Relaxed structures: Cs3SeO4H

In Cs3SeO4H, every Cs atom was replaced by Na, K or Rb. Each began in the structure of Cs3SeO4H, and the atoms and the lattice relaxed within its symmetry.

Cs3SeO4H (P-43m), relaxed in r2SCAN (our DFT code):
{"group": "P-43m", "cell": {"a": 6.112}, "sites": [["Cs", "3c", 0, 0.5, 0.5], ["H", "1b", 0.5, 0.5, 0.5], ["O", "4e", 0.1561, 0.1561, 0.1561], ["Se", "1a", 0, 0, 0]]}

Cs3SeO4H (P-43m), relaxed in SG4 (VASP):
{"group": "P-43m", "cell": {"a": 6.111}, "sites": [["Cs", "3c", 0, 0.5, 0.5], ["H", "1b", 0.5, 0.5, 0.5], ["O", "4e", 0.1579, 0.1579, 0.1579], ["Se", "1a", 0, 0, 0]]}

Cs3SeO4H (P-43m), relaxed in LDA (VASP):
{"group": "P-43m", "cell": {"a": 5.929}, "sites": [["Cs", "3c", 0, 0.5, 0.5], ["H", "1b", 0.5, 0.5, 0.5], ["O", "4e", 0.1619, 0.1619, 0.1619], ["Se", "1a", 0, 0, 0]]}

Cs3SeO4H (P-43m), relaxed in r2SCAN+D4 (our DFT code):
{"group": "P-43m", "cell": {"a": 6.085}, "sites": [["Cs", "3c", 0, 0.5, 0.5], ["H", "1b", 0.5, 0.5, 0.5], ["O", "4e", 0.1568, 0.1568, 0.1568], ["Se", "1a", 0, 0, 0]]}

Na3SeO4H (P-43m), relaxed in PBEsol (our DFT code):
{"group": "P-43m", "cell": {"a": 5.05}, "sites": [["H", "1b", 0.5, 0.5, 0.5], ["Na", "3c", 0, 0.5, 0.5], ["O", "4e", 0.1905, 0.1905, 0.1905], ["Se", "1a", 0, 0, 0]]}

Na3SeO4H (P-43m), relaxed in SG4 (VASP):
{"group": "P-43m", "cell": {"a": 5.079}, "sites": [["H", "1b", 0.5, 0.5, 0.5], ["Na", "3c", 0, 0.5, 0.5], ["O", "4e", 0.1902, 0.1902, 0.1902], ["Se", "1a", 0, 0, 0]]}

Na3SeO4H (P-43m), relaxed in LDA (VASP):
{"group": "P-43m", "cell": {"a": 4.948}, "sites": [["H", "1b", 0.5, 0.5, 0.5], ["Na", "3c", 0, 0.5, 0.5], ["O", "4e", 0.1947, 0.1947, 0.1947], ["Se", "1a", 0, 0, 0]]}

Na3SeO4H (P-43m), relaxed in r2SCAN+D4 (our DFT code):
{"group": "P-43m", "cell": {"a": 5.022}, "sites": [["H", "1b", 0.5, 0.5, 0.5], ["Na", "3c", 0, 0.5, 0.5], ["O", "4e", 0.1899, 0.1899, 0.1899], ["Se", "1a", 0, 0, 0]]}

K3SeO4H (P-43m), relaxed in PBEsol (our DFT code):
{"group": "P-43m", "cell": {"a": 5.565}, "sites": [["H", "1b", 0.5, 0.5, 0.5], ["K", "3c", 0, 0.5, 0.5], ["O", "4e", 0.1725, 0.1725, 0.1725], ["Se", "1a", 0, 0, 0]]}

K3SeO4H (P-43m), relaxed in SG4 (VASP):
{"group": "P-43m", "cell": {"a": 5.613}, "sites": [["H", "1b", 0.5, 0.5, 0.5], ["K", "3c", 0, 0.5, 0.5], ["O", "4e", 0.1717, 0.1717, 0.1717], ["Se", "1a", 0, 0, 0]]}

K3SeO4H (P-43m), relaxed in LDA (VASP):
{"group": "P-43m", "cell": {"a": 5.446}, "sites": [["H", "1b", 0.5, 0.5, 0.5], ["K", "3c", 0, 0.5, 0.5], ["O", "4e", 0.1762, 0.1762, 0.1762], ["Se", "1a", 0, 0, 0]]}

K3SeO4H (P-43m), relaxed in r2SCAN+D4 (our DFT code):
{"group": "P-43m", "cell": {"a": 5.558}, "sites": [["H", "1b", 0.5, 0.5, 0.5], ["K", "3c", 0, 0.5, 0.5], ["O", "4e", 0.1714, 0.1714, 0.1714], ["Se", "1a", 0, 0, 0]]}

Rb3SeO4H (P-43m), relaxed in PBEsol (our DFT code):
{"group": "P-43m", "cell": {"a": 5.796}, "sites": [["H", "1b", 0.5, 0.5, 0.5], ["O", "4e", 0.1656, 0.1656, 0.1656], ["Rb", "3c", 0, 0.5, 0.5], ["Se", "1a", 0, 0, 0]]}

Rb3SeO4H (P-43m), relaxed in SG4 (VASP):
{"group": "P-43m", "cell": {"a": 5.847}, "sites": [["H", "1b", 0.5, 0.5, 0.5], ["O", "4e", 0.1649, 0.1649, 0.1649], ["Rb", "3c", 0, 0.5, 0.5], ["Se", "1a", 0, 0, 0]]}

Rb3SeO4H (P-43m), relaxed in LDA (VASP):
{"group": "P-43m", "cell": {"a": 5.673}, "sites": [["H", "1b", 0.5, 0.5, 0.5], ["O", "4e", 0.1691, 0.1691, 0.1691], ["Rb", "3c", 0, 0.5, 0.5], ["Se", "1a", 0, 0, 0]]}

Rb3SeO4H (P-43m), relaxed in r2SCAN+D4 (our DFT code):
{"group": "P-43m", "cell": {"a": 5.802}, "sites": [["H", "1b", 0.5, 0.5, 0.5], ["O", "4e", 0.1643, 0.1643, 0.1643], ["Rb", "3c", 0, 0.5, 0.5], ["Se", "1a", 0, 0, 0]]}

Rb3SeO4H (P-43m), held on the lattice of Cs3SeO4H, relaxed in r2SCAN (our DFT code):
{"group": "P-43m", "cell": {"a": 6.112}, "sites": [["H", "1b", 0.5, 0.5, 0.5], ["O", "4e", 0.1567, 0.1567, 0.1567], ["Rb", "3c", 0, 0.5, 0.5], ["Se", "1a", 0, 0, 0]]}

Rb3SeO4H (P-43m), held on the lattice of Cs3SeO4H, relaxed in PBEsol (our DFT code):
{"group": "P-43m", "cell": {"a": 6.057}, "sites": [["H", "1b", 0.5, 0.5, 0.5], ["O", "4e", 0.1592, 0.1592, 0.1592], ["Rb", "3c", 0, 0.5, 0.5], ["Se", "1a", 0, 0, 0]]}

Rb3SeO4H (P-43m), held on the lattice of Cs3SeO4H, relaxed in SG4 (VASP):
{"group": "P-43m", "cell": {"a": 6.111}, "sites": [["H", "1b", 0.5, 0.5, 0.5], ["O", "4e", 0.1584, 0.1584, 0.1584], ["Rb", "3c", 0, 0.5, 0.5], ["Se", "1a", 0, 0, 0]]}

Rb3SeO4H (P-43m), held on the lattice of Cs3SeO4H, relaxed in LDA (VASP):
{"group": "P-43m", "cell": {"a": 5.93}, "sites": [["H", "1b", 0.5, 0.5, 0.5], ["O", "4e", 0.1626, 0.1626, 0.1626], ["Rb", "3c", 0, 0.5, 0.5], ["Se", "1a", 0, 0, 0]]}

Rb3SeO4H (P-43m), held on the lattice of Cs3SeO4H, relaxed in r2SCAN+D4 (our DFT code):
{"group": "P-43m", "cell": {"a": 6.085}, "sites": [["H", "1b", 0.5, 0.5, 0.5], ["O", "4e", 0.1574, 0.1574, 0.1574], ["Rb", "3c", 0, 0.5, 0.5], ["Se", "1a", 0, 0, 0]]}
